Relaxed surfaces of NiOsSb6 (C2/m)

Miller indices refer to the conventional cell with roughly a = 13.1 Å, b = 9.3 Å, c = 9.3 Å, beta = 134.7°. A slab's termination, or an adsorbate's site, needn't be the most stable one. Unless it was free, the lattice is the bulk crystal's, which may come from another functional.

A (10-1) slab with Sb12 beyond the crystal's formula (Ni4Os4Sb36), relaxed in r2SCAN+rVV10:
44
Lattice="9.2024 0 0 0 9.2359 0 0 0 26.6277" pbc="T T F"
Sb 4.379 1.354 7.162
Sb 4.859 7.802 7.16
Sb 1.611 0.806 7.268
Sb 7.588 8.411 7.384
Sb 1.614 6.145 8.527
Sb 7.591 3.074 8.656
Sb 1.316 3.213 8.804
Sb 7.927 5.998 8.915
Sb 1.452 0.02 10.144
Sb 4.613 1.502 10.061
Sb 4.686 7.712 10.053
Sb 7.758 9.224 10.214
Os 2.352 6.917 10.927
Os 2.301 2.314 11.049
Ni 6.897 2.335 10.994
Ni 6.943 6.902 11.061
Sb 3.225 4.62 11.764
Sb 9.179 3.125 11.888
Sb 6.085 4.62 11.875
Sb 0.052 6.109 11.862
Sb 3.173 1.431 13.329
Sb 6.147 1.445 13.328
Sb 3.162 7.791 13.3
Sb 6.136 7.805 13.299
Sb 0.13 6.111 14.739
Sb 0.055 3.127 14.766
Sb 3.225 4.616 14.752
Sb 6.084 4.616 14.864
Ni 2.366 2.334 15.567
Ni 2.412 6.901 15.634
Os 7.009 6.922 15.579
Os 6.958 2.319 15.7
Sb 1.552 0.012 16.413
Sb 7.858 9.216 16.483
Sb 4.623 1.524 16.575
Sb 4.696 7.734 16.566
Sb 1.383 3.238 17.713
Sb 7.994 6.023 17.824
Sb 1.719 6.161 17.971
Sb 7.696 3.091 18.1
Sb 1.721 0.825 19.244
Sb 7.698 8.43 19.359
Sb 4.451 1.434 19.468
Sb 4.93 7.882 19.466

A (10-1) slab with Sb10 beyond the crystal's formula (Ni4Os4Sb34), relaxed in r2SCAN+rVV10:
42
Lattice="9.2024 0 0 0 9.2359 0 0 0 26.6277" pbc="T T F"
Sb 1.63 8.748 7.326
Sb 7.694 0 7.616
Sb 4.671 9.173 7.624
Sb 1.494 3.088 8.51
Sb 7.764 3.047 8.694
Sb 1.404 6.108 8.731
Sb 7.688 6.24 8.751
Sb 4.688 1.506 10.08
Sb 1.489 0.001 10.212
Sb 4.693 7.783 10.185
Sb 7.829 0.009 10.477
Os 2.337 2.355 10.9
Ni 6.953 2.34 11.031
Os 2.346 6.927 11.032
Ni 6.957 6.927 11.099
Sb 0.035 3.17 11.788
Sb 3.251 4.623 11.757
Sb 6.108 4.625 11.872
Sb 0.033 6.124 11.914
Sb 3.162 1.447 13.241
Sb 6.123 1.433 13.291
Sb 3.187 7.803 13.336
Sb 6.148 7.789 13.387
Sb 0.074 3.112 14.714
Sb 3.202 4.611 14.756
Sb 0.072 6.066 14.84
Sb 6.059 4.613 14.87
Ni 2.353 2.309 15.529
Os 6.963 2.308 15.596
Ni 2.357 6.896 15.596
Os 6.972 6.881 15.728
Sb 1.481 9.227 16.15
Sb 7.82 -0.001 16.415
Sb 4.616 1.453 16.443
Sb 4.621 7.73 16.548
Sb 1.622 2.996 17.877
Sb 7.906 3.128 17.897
Sb 1.546 6.189 17.933
Sb 7.816 6.148 18.118
Sb 1.615 0 19.012
Sb 4.638 0.063 19.004
Sb 7.68 0.488 19.302

A (10-1) slab with Sb22 beyond the crystal's formula (Ni8Os8Sb70), relaxed in r2SCAN+rVV10:
86
Lattice="9.2359 0 0 0 18.4048 0 0 0 26.6277" pbc="T T F"
Sb 1.653 13.142 7.208
Sb 7.999 13.736 7.195
Sb 8.798 7.501 7.335
Sb 8.638 16.865 7.298
Sb 9.026 10.988 7.422
Sb 9.124 1.475 7.548
Sb 9.133 4.612 7.624
Sb 3.087 7.718 8.527
Sb 3.086 16.871 8.466
Sb 3.012 1.447 8.656
Sb 6.13 7.742 8.736
Sb 6.075 17.026 8.735
Sb 6.186 1.552 8.753
Sb 3.229 10.678 8.838
Sb 6.084 10.654 8.9
Sb 1.563 13.679 10.038
Sb 1.499 4.537 10.065
Sb 7.756 13.728 10.075
Sb 7.792 4.528 10.2
Sb 0.006 7.776 10.213
Sb 0 16.895 10.163
Sb 0.009 10.663 10.332
Sb 9.233 1.372 10.418
Os 2.362 6.883 10.901
Os 2.352 16.046 10.862
Ni 2.326 2.255 10.993
Os 6.935 16.056 11.014
Ni 6.921 2.261 11.083
Os 6.941 6.869 11.057
Ni 2.348 11.458 11.09
Ni 6.931 11.469 11.134
Sb 4.628 15.15 11.73
Sb 3.164 18.365 11.741
Sb 4.63 5.96 11.763
Sb 3.17 9.173 11.84
Sb 4.614 3.099 11.866
Sb 6.117 9.176 11.944
Sb 4.63 12.301 11.915
Sb 6.12 18.379 11.882
Sb 1.455 6.037 13.246
Sb 1.445 15.241 13.221
Sb 1.425 3.074 13.267
Sb 1.42 12.278 13.314
Sb 7.816 15.222 13.314
Sb 7.781 3.058 13.381
Sb 7.811 6.022 13.361
Sb 7.791 12.259 13.407
Sb 3.116 9.121 14.745
Sb 4.606 15.199 14.713
Sb 3.119 18.324 14.683
Sb 4.622 5.996 14.762
Sb 6.066 18.327 14.788
Sb 4.606 3.136 14.865
Sb 6.072 9.135 14.886
Sb 4.608 12.35 14.898
Ni 2.315 6.834 15.545
Ni 2.305 16.031 15.494
Ni 6.888 16.042 15.538
Os 2.295 2.227 15.571
Ni 6.91 6.84 15.635
Os 2.301 11.444 15.614
Os 6.874 2.213 15.727
Os 6.884 11.454 15.765
Sb 0.003 7.723 16.209
Sb 9.227 16.837 16.295
Sb 9.23 1.32 16.414
Sb 1.444 4.568 16.427
Sb 0 10.606 16.465
Sb 7.737 4.558 16.563
Sb 1.48 13.772 16.553
Sb 7.673 13.821 16.59
Sb 3.152 16.846 17.728
Sb 6.007 16.822 17.79
Sb 3.106 1.354 17.892
Sb 3.05 7.543 17.875
Sb 3.161 10.474 17.892
Sb 6.224 7.648 17.972
Sb 6.149 1.378 18.1
Sb 6.15 10.629 18.162
Sb 0.103 4.483 19.004
Sb 0.112 7.62 19.08
Sb 0.209 16.512 19.206
Sb 0.438 1.594 19.293
Sb 0.598 10.635 19.329
Sb 1.237 13.764 19.432
Sb 7.583 14.358 19.42

A (10-1) slab with Sb26 beyond the crystal's formula (Ni8Os8Sb74), relaxed in r2SCAN+rVV10:
90
Lattice="9.2359 0 0 0 18.4048 0 0 0 29.8285" pbc="T T F"
Sb 0 10.594 8.319
Sb 4.618 11.393 8.749
Sb 2.652 9.182 8.779
Sb 6.584 9.182 8.779
Sb 4.618 3.264 8.946
Sb 4.618 15.77 8.93
Sb 2.519 17.697 8.921
Sb 6.717 17.697 8.921
Sb 4.618 6.17 9.131
Sb 1.55 3.21 10.164
Sb 7.686 3.21 10.164
Sb 1.56 6.147 10.318
Sb 7.676 6.147 10.318
Sb 1.426 12.399 10.272
Sb 7.81 12.399 10.272
Sb 1.431 15.522 10.47
Sb 7.804 15.522 10.47
Sb 3.058 9.192 11.627
Sb 6.178 9.192 11.627
Sb 4.618 12.315 11.667
Sb 3.101 18.373 11.65
Sb 6.135 18.373 11.65
Sb 4.618 3.207 11.813
Sb 4.618 15.251 11.866
Sb 4.618 6.092 12.012
Os 2.293 2.303 12.531
Os 6.943 2.303 12.531
Ni 2.289 6.933 12.647
Ni 6.947 6.933 12.647
Os 2.308 11.546 12.585
Os 6.928 11.546 12.585
Ni 2.315 16.137 12.723
Ni 6.921 16.137 12.723
Sb 0 1.401 13.29
Sb 1.48 4.632 13.401
Sb 7.756 4.632 13.401
Sb 0 10.635 13.361
Sb 0 7.778 13.463
Sb 1.501 13.831 13.534
Sb 7.735 13.831 13.534
Sb 0 16.959 13.518
Sb 3.185 1.488 14.862
Sb 6.051 1.488 14.862
Sb 3.174 7.72 14.933
Sb 6.062 7.72 14.933
Sb 3.174 10.684 14.895
Sb 6.062 10.684 14.895
Sb 3.185 16.917 14.966
Sb 6.051 16.917 14.966
Sb 0 1.446 16.31
Sb 1.501 4.574 16.295
Sb 7.735 4.574 16.295
Sb 0 10.627 16.365
Sb 1.48 13.773 16.428
Sb 7.756 13.773 16.428
Sb 0 7.769 16.468
Sb 0 17.003 16.539
Ni 2.315 2.268 17.106
Ni 6.921 2.268 17.106
Os 2.308 6.859 17.244
Os 6.928 6.859 17.244
Ni 2.289 11.471 17.181
Ni 6.947 11.471 17.181
Os 2.293 16.102 17.297
Os 6.943 16.102 17.297
Sb 4.618 12.313 17.817
Sb 4.618 3.154 17.963
Sb 4.618 15.198 18.016
Sb 3.101 0.032 18.178
Sb 6.135 0.032 18.178
Sb 4.618 6.09 18.162
Sb 3.058 9.212 18.202
Sb 6.178 9.212 18.202
Sb 1.431 2.883 19.359
Sb 7.804 2.883 19.359
Sb 1.56 12.258 19.511
Sb 7.676 12.258 19.511
Sb 1.426 6.006 19.556
Sb 7.81 6.006 19.556
Sb 1.55 15.194 19.664
Sb 7.686 15.194 19.664
Sb 4.618 12.235 20.697
Sb 2.519 0.708 20.908
Sb 6.717 0.708 20.908
Sb 4.618 2.635 20.898
Sb 4.618 15.141 20.882
Sb 2.652 9.223 21.05
Sb 6.584 9.223 21.05
Sb 4.618 7.012 21.079
Sb 0 7.811 21.51

A (10-1) slab with Sb8 beyond the crystal's formula (Ni4Os4Sb32), relaxed in r2SCAN+rVV10:
40
Lattice="9.2024 0 0 0 9.2359 0 0 0 26.5236" pbc="T T F"
Sb 1.913 0.402 7.312
Sb 4.717 0.15 7.557
Sb 1.624 6.139 8.479
Sb 1.57 3.089 8.665
Sb 7.842 3.092 8.747
Sb 7.886 5.986 8.714
Sb 4.781 7.728 9.97
Sb 4.791 1.48 10.123
Sb 1.538 9.229 10.196
Sb 7.921 9.22 10.665
Os 2.445 6.881 10.858
Os 2.442 2.305 11
Ni 7.04 6.882 10.967
Ni 7.05 2.311 11.059
Sb 3.359 4.61 11.697
Sb 0.133 6.056 11.721
Sb 6.206 4.607 11.83
Sb 0.129 3.117 11.851
Sb 3.274 7.788 13.177
Sb 6.239 7.805 13.234
Sb 3.285 1.431 13.289
Sb 6.25 1.448 13.346
Sb 3.317 4.629 14.693
Sb 0.193 6.119 14.673
Sb 0.189 3.18 14.803
Sb 6.165 4.626 14.827
Ni 2.474 6.925 15.464
Os 7.082 6.931 15.523
Ni 2.484 2.354 15.556
Os 7.079 2.355 15.665
Sb 1.602 0.016 15.858
Sb 7.986 0.007 16.327
Sb 4.733 7.756 16.4
Sb 4.743 1.508 16.553
Sb 1.638 3.25 17.81
Sb 1.682 6.144 17.777
Sb 7.954 6.147 17.858
Sb 7.9 3.097 18.045
Sb 4.807 9.085 18.967
Sb 7.611 8.834 19.211

A (10-1) slab with Sb18 beyond the crystal's formula (Ni8Os8Sb66, net moment 0.9 μB), relaxed in r2SCAN+rVV10:
82
Lattice="9.2359 0 0 0 18.4048 0 0 0 26.5236" pbc="T T F"
Sb 1.05 13.772 7.095
Sb 8.737 16.24 7.152
Sb 8.866 7.294 7.311
Sb 7.472 13.469 7.268
Sb 9.097 4.488 7.548
Sb 3.11 7.638 8.485
Sb 3.131 16.746 8.471
Sb 3.322 1.291 8.728
Sb 6.234 1.406 8.723
Sb 6.171 7.654 8.656
Sb 3.235 10.599 8.67
Sb 6.079 16.859 8.724
Sb 6.165 10.61 8.769
Sb 1.527 4.419 9.956
Sb 1.485 13.61 9.961
Sb 7.772 4.417 10.121
Sb 7.717 13.609 10.133
Sb 9.228 16.806 10.104
Sb 0.018 7.66 10.195
Sb 0.02 10.479 10.539
Sb 0.018 1.241 10.609
Os 2.371 6.764 10.85
Os 2.338 15.939 10.842
Ni 2.357 2.148 10.949
Os 6.936 6.769 10.994
Ni 2.357 11.366 10.962
Os 6.931 15.958 11.01
Ni 6.94 2.159 11.06
Ni 6.931 11.354 11.088
Sb 4.634 5.842 11.689
Sb 3.182 9.076 11.727
Sb 4.616 15.046 11.705
Sb 3.176 18.257 11.705
Sb 4.634 2.986 11.826
Sb 4.633 12.198 11.829
Sb 6.134 9.073 11.878
Sb 6.13 18.285 11.863
Sb 1.43 2.962 13.228
Sb 1.449 5.925 13.172
Sb 1.433 12.163 13.217
Sb 1.438 15.14 13.171
Sb 7.806 5.919 13.296
Sb 7.803 15.122 13.306
Sb 7.787 2.956 13.352
Sb 7.798 12.146 13.353
Sb 3.102 18.213 14.646
Sb 4.602 5.895 14.698
Sb 3.106 9 14.66
Sb 4.603 15.088 14.694
Sb 4.602 3.039 14.835
Sb 6.06 9.029 14.818
Sb 4.62 12.239 14.819
Sb 6.054 18.21 14.797
Ni 2.305 15.931 15.436
Os 2.3 2.112 15.529
Ni 2.296 6.722 15.464
Os 2.305 11.328 15.513
Ni 6.879 6.733 15.575
Ni 6.879 15.919 15.561
Os 6.865 2.117 15.674
Os 6.898 11.346 15.682
Sb 9.218 7.64 15.914
Sb 9.216 16.807 15.984
Sb 9.218 1.221 16.328
Sb 1.464 4.464 16.403
Sb 0.008 10.48 16.419
Sb 1.519 13.677 16.39
Sb 7.709 4.462 16.567
Sb 7.751 13.676 16.562
Sb 3.002 7.475 17.801
Sb 5.914 7.59 17.796
Sb 3.157 10.427 17.799
Sb 3.071 16.676 17.755
Sb 3.065 1.227 17.868
Sb 6.001 16.687 17.854
Sb 6.125 1.243 18.039
Sb 6.105 10.54 18.053
Sb 0.139 4.393 18.975
Sb 0.37 1.587 19.212
Sb 1.763 13.817 19.255
Sb 0.499 11.046 19.372
Sb 8.186 13.514 19.429
